Relaxed surfaces of Eu2O3 (P-3m1)

Miller indices refer to the conventional cell with roughly a = 3.8 Å, c = 5.8 Å. A slab's termination, or an adsorbate's site, needn't be the most stable one. Unless it was free, the lattice is the bulk crystal's, which may come from another functional.

A (01-11) slab (8 Eu and 12 O atoms, net moment 48 μB), relaxed in r2SCAN:
20
Lattice="3.765 0 0 -1.8825 6.6902 0 0 0 25.8014" pbc="T T F"
O 1.882 3.771 7.765
Eu 0 4.839 8.382
O 0 0.103 8.736
Eu 1.882 1.776 8.921
O 0 2.854 9.555
O 0 5.38 10.572
Eu 1.882 6.479 11.196
O 1.882 1.586 11.408
Eu 0 3.346 11.747
O 1.882 4.405 12.408
O 0 0.362 13.393
Eu 1.882 1.421 14.054
O 0 3.181 14.393
Eu 1.882 4.979 14.605
O 0 6.078 15.23
O 1.882 1.914 16.246
Eu 0 2.991 16.88
O 1.882 4.664 17.065
Eu 0 6.618 17.42
O 0 0.996 18.036

A (0001) slab (6 Eu and 9 O atoms, net moment 36 μB), relaxed in r2SCAN:
15
Lattice="3.765 0 0 -1.8825 3.2606 0 0 0 31.2396" pbc="T T F"
O 0 2.174 7.739
Eu 1.882 1.087 8.364
O 0 0 9.792
Eu 0 2.174 11.202
O 1.882 1.087 11.827
O 0 2.174 13.572
Eu 1.882 1.087 14.195
O 0 0 15.62
Eu 0 2.174 17.044
O 1.882 1.087 17.667
O 0 2.174 19.413
Eu 1.882 1.087 20.037
O 0 0 21.448
Eu 0 2.174 22.875
O 1.882 1.087 23.501

A (11-22) slab (14 Eu and 21 O atoms, net moment 84 μB), relaxed in r2SCAN:
35
Lattice="6.5211 0 0 0 6.95 0 0 0 26.5758" pbc="T T F"
Eu 2.629 1.045 7.917
O 4.65 1.716 8.006
O 3.551 6.048 8.82
O 2.374 2.994 8.941
Eu 4.402 3.674 9.378
Eu 5.49 0.105 9.47
O 1.152 0.613 9.49
O 6.345 4.826 10.227
O 5.473 2.099 10.627
Eu 1.128 2.715 10.806
Eu 2.235 6.068 10.859
O 4.361 6.66 11.384
O 3.296 3.895 11.622
O 2.167 1.199 12.105
Eu 5.444 5.056 12.533
Eu 4.362 1.678 12.554
O 1.096 5.616 12.745
O 0 2.871 13.288
O 5.425 0.126 13.831
Eu 1.077 0.686 14.043
Eu 2.159 4.064 14.022
O 4.354 4.543 14.471
O 3.225 1.847 14.954
O 2.16 6.032 15.192
Eu 4.286 6.624 15.717
Eu 5.393 3.027 15.77
O 1.048 3.643 15.948
O 0.176 0.916 16.348
O 5.369 5.129 17.086
Eu 1.031 5.637 17.105
Eu 2.119 2.068 17.198
O 4.147 2.748 17.635
O 2.971 6.644 17.756
O 1.871 4.026 18.57
Eu 3.892 4.697 18.659

A (10-10) slab (16 Eu and 24 O atoms, net moment 71.9 μB), relaxed in r2SCAN:
40
Lattice="3.765 0 0 0 11.6838 0 0 0 28.5022" pbc="T T F"
O 0 0.194 8.319
O 1.882 4.928 8.683
Eu 1.882 7.122 8.71
O 1.882 9.29 8.735
Eu 1.882 1.304 8.892
Eu 0 10.088 9.666
O 0 2.399 9.811
O 0 7.324 9.805
Eu 0 4.632 10.058
O 1.882 0.097 10.839
O 1.882 5.806 11.35
O 0 9.559 11.9
Eu 0 1.481 11.981
O 0 3.821 12.167
Eu 0 7.232 12.183
O 1.882 2.051 13.09
Eu 1.882 10.233 13.058
O 1.882 7.915 13.235
Eu 1.882 4.43 13.258
O 0 11.625 14.092
O 0 5.901 14.41
Eu 1.882 1.412 15.244
O 1.882 9.611 15.267
O 1.882 3.791 15.412
Eu 1.882 7.293 15.444
O 0 2.021 16.335
Eu 0 10.294 16.319
Eu 0 4.361 16.522
O 0 7.967 16.602
O 1.882 0.036 17.152
O 1.882 5.745 17.663
Eu 0 1.21 18.444
O 0 3.443 18.691
O 0 10.201 18.697
Eu 0 7.438 18.836
Eu 1.882 4.537 19.61
O 1.882 0.914 19.819
O 1.882 8.236 19.767
Eu 1.882 10.404 19.792
O 0 5.648 20.184

A (01-13) slab (14 Eu and 21 O atoms, net moment 84 μB), relaxed in r2SCAN:
35
Lattice="3.765 0 0 -1.8825 11.3934 0 0 0 26.8217" pbc="T T F"
O 0 2.987 7.668
Eu 1.883 1.769 7.959
O 0 0.281 8.515
O 1.883 8.624 9.048
Eu 0 9.745 9.132
O 1.882 5.593 9.33
Eu 0 4.439 9.397
O 1.882 2.719 10.031
Eu 0 1.061 10.838
O 0 11.215 10.812
Eu 1.883 7.234 10.873
O 0 8.465 11.107
O 0 5.524 11.635
O 0 2.671 12.391
Eu 1.882 3.943 12.373
Eu 0 9.992 12.827
O 1.883 11.275 12.857
O 1.882 8.398 13.411
O 1.882 5.521 13.965
Eu 0 6.804 13.994
Eu 0 1.459 14.449
O 1.882 2.732 14.43
O 0 11.271 15.186
O 0 8.331 15.715
Eu 1.882 9.562 15.948
Eu 1.883 4.341 15.983
O 0 5.581 16.009
O 0 2.684 16.791
Eu 1.882 0.964 17.425
O 1.882 11.202 17.492
Eu 0 7.051 17.69
O 1.882 8.172 17.773
O 1.883 5.122 18.307
Eu 0 3.634 18.862
O 1.882 2.415 19.154
